Relaxed surfaces of ZrPd6Nb (P4/mmm)

Miller indices refer to the conventional cell with roughly a = 4.0 Å, c = 8.0 Å. A slab's termination, or an adsorbate's site, needn't be the most stable one. Unless it was free, the lattice is the bulk crystal's, which may come from another functional.

A (112) slab (5 Nb, 30 Pd and 5 Zr atoms, net moment 2.8 μB), relaxed in r2SCAN:
40
Lattice="5.6176 0 0 0 9.7419 0 0 0 24.2053" pbc="T T F"
Pd 0 1.616 7.546
Pd 1.419 4.041 7.508
Pd 4.199 4.041 7.508
Pd 2.809 6.502 7.513
Pd 1.4 8.976 7.544
Pd 4.218 8.976 7.544
Nb 2.809 1.63 7.636
Zr 0 6.495 7.585
Nb 0 0.01 9.624
Zr 2.809 4.881 9.657
Pd 1.398 2.408 9.833
Pd 4.22 2.408 9.833
Pd 0 4.89 9.825
Pd 2.809 0.01 9.859
Pd 1.398 7.36 9.854
Pd 4.22 7.36 9.854
Pd 1.404 0.791 12.095
Pd 4.214 0.791 12.095
Zr 0 3.263 12.103
Pd 2.809 3.263 12.103
Pd 1.404 5.735 12.111
Pd 4.214 5.735 12.111
Pd 0 8.134 12.103
Nb 2.809 8.134 12.103
Pd 2.809 6.516 14.346
Pd 0 1.636 14.381
Pd 1.398 4.119 14.372
Pd 4.22 4.119 14.372
Pd 1.398 8.909 14.351
Pd 4.22 8.909 14.351
Zr 2.809 1.646 14.548
Nb 0 6.516 14.581
Zr 0 0.032 16.62
Nb 2.809 4.896 16.569
Pd 2.809 0.025 16.693
Pd 1.419 2.486 16.697
Pd 4.199 2.486 16.697
Pd 0 4.911 16.66
Pd 1.4 7.293 16.661
Pd 4.218 7.293 16.661

A (001) slab (2 Nb, 12 Pd and 2 Zr atoms), relaxed in r2SCAN with the first 8 atoms held:
16
Lattice="3.9722 0 0 0 3.9722 0 0 0 28.9059" pbc="T T F"
Nb 0 0 11.48
Pd 1.986 1.986 11.48
Pd 1.986 0 13.447
Pd 0 1.986 13.447
Zr 0 0 15.459
Pd 1.986 1.986 15.459
Pd 1.986 0 17.472
Pd 0 1.986 17.472
Zr 0 0 7.39
Pd 1.986 1.986 7.631
Pd 1.986 0 9.556
Pd 0 1.986 9.556
Pd 1.986 1.986 19.377
Nb 0 0 19.568
Pd 1.986 0 21.287
Pd 0 1.986 21.287

A (113) slab (12 Nb, 72 Pd and 12 Zr atoms, net moment 1.2 μB), relaxed in r2SCAN:
96
Lattice="5.6176 0 0 0 23.1821 0 0 0 26.5722" pbc="T T F"
Pd 2.809 0.124 7.625
Zr 0 0.062 7.683
Pd 1.395 2.47 8.047
Pd 4.223 2.47 8.047
Pd 1.405 14.132 8.094
Pd 4.212 14.132 8.094
Pd 0 4.788 8.497
Pd 2.809 16.426 8.507
Nb 2.809 4.793 8.632
Nb 0 16.278 8.657
Pd 1.419 7.151 8.927
Pd 4.198 7.151 8.927
Pd 1.377 18.764 8.96
Pd 4.24 18.764 8.96
Zr 2.809 21.178 9.183
Pd 2.809 9.57 9.404
Pd 0 21.205 9.371
Zr 0 9.567 9.467
Pd 1.403 11.966 9.946
Pd 4.214 11.966 9.946
Pd 1.402 0.389 10.019
Pd 4.215 0.389 10.019
Nb 0 2.798 10.235
Nb 2.809 14.361 10.249
Pd 2.809 2.733 10.456
Pd 0 14.308 10.484
Pd 1.396 5.088 10.898
Pd 4.221 5.088 10.898
Pd 1.406 16.681 10.899
Pd 4.211 16.681 10.899
Zr 2.809 7.558 11.197
Zr 0 19.094 11.263
Pd 0 7.522 11.357
Pd 2.809 19.11 11.371
Pd 1.416 21.503 11.837
Pd 4.201 21.503 11.837
Pd 1.403 9.933 11.867
Pd 4.215 9.933 11.867
Nb 0 12.241 12.212
Pd 0 0.682 12.367
Nb 2.809 0.694 12.406
Pd 2.809 12.279 12.357
Pd 1.402 3.041 12.799
Pd 4.216 3.041 12.799
Pd 1.402 14.63 12.815
Pd 4.215 14.63 12.815
Zr 0 5.483 13.305
Pd 2.809 5.465 13.278
Zr 2.809 17.038 13.267
Pd 0 17.057 13.294
Pd 1.407 7.892 13.757
Pd 4.211 7.892 13.757
Pd 1.407 19.481 13.773
Pd 4.211 19.481 13.773
Pd 0 10.242 14.215
Nb 0 21.827 14.167
Pd 2.809 21.839 14.205
Nb 2.809 10.281 14.36
Pd 1.392 1.019 14.735
Pd 4.225 1.019 14.735
Pd 1.406 12.589 14.705
Pd 4.212 12.589 14.705
Pd 0 3.412 15.201
Pd 2.809 15 15.215
Zr 2.809 3.428 15.309
Zr 0 14.964 15.376
Pd 1.402 5.841 15.673
Pd 4.215 5.841 15.673
Pd 1.413 17.434 15.674
Pd 4.205 17.434 15.674
Pd 2.809 8.214 16.089
Pd 0 19.788 16.116
Nb 0 8.161 16.324
Nb 2.809 19.723 16.337
Pd 1.406 10.555 16.626
Pd 4.212 10.555 16.626
Pd 1.407 22.133 16.553
Pd 4.211 22.133 16.553
Zr 2.809 12.954 17.106
Pd 2.809 1.317 17.201
Pd 0 12.952 17.168
Zr 0 1.344 17.389
Pd 1.431 3.757 17.612
Pd 4.186 3.757 17.612
Pd 1.389 15.371 17.645
Pd 4.228 15.371 17.645
Nb 2.809 6.244 17.915
Nb 0 17.728 17.94
Pd 0 6.095 18.065
Pd 2.809 17.734 18.076
Pd 1.403 8.39 18.478
Pd 4.214 8.39 18.478
Pd 1.414 20.052 18.526
Pd 4.204 20.052 18.526
Pd 0 22.397 18.947
Zr 2.809 22.459 18.89

A (100) slab (3 Nb, 18 Pd and 3 Zr atoms, net moment 0.4 μB), relaxed in r2SCAN with the first 8 atoms held:
24
Lattice="3.9722 0 0 0 7.9592 0 0 0 24.9306" pbc="T T F"
Pd 1.986 0 11.472
Pd 0 2.012 11.472
Pd 1.986 3.98 11.472
Pd 0 5.947 11.472
Zr 0 0 13.458
Pd 1.986 2.012 13.458
Nb 0 3.98 13.458
Pd 1.986 5.947 13.458
Pd 1.986 0 7.58
Pd 0 2.02 7.586
Pd 1.986 3.98 7.592
Pd 0 5.939 7.586
Nb 0 3.98 9.321
Zr 0 0 9.371
Pd 1.986 2.037 9.524
Pd 1.986 5.922 9.524
Pd 0 2.022 15.441
Pd 1.986 3.98 15.395
Pd 0 5.937 15.441
Pd 1.986 0 15.486
Pd 1.986 2.051 17.33
Pd 1.986 5.908 17.33
Nb 0 3.98 17.434
Zr 0 0 17.52
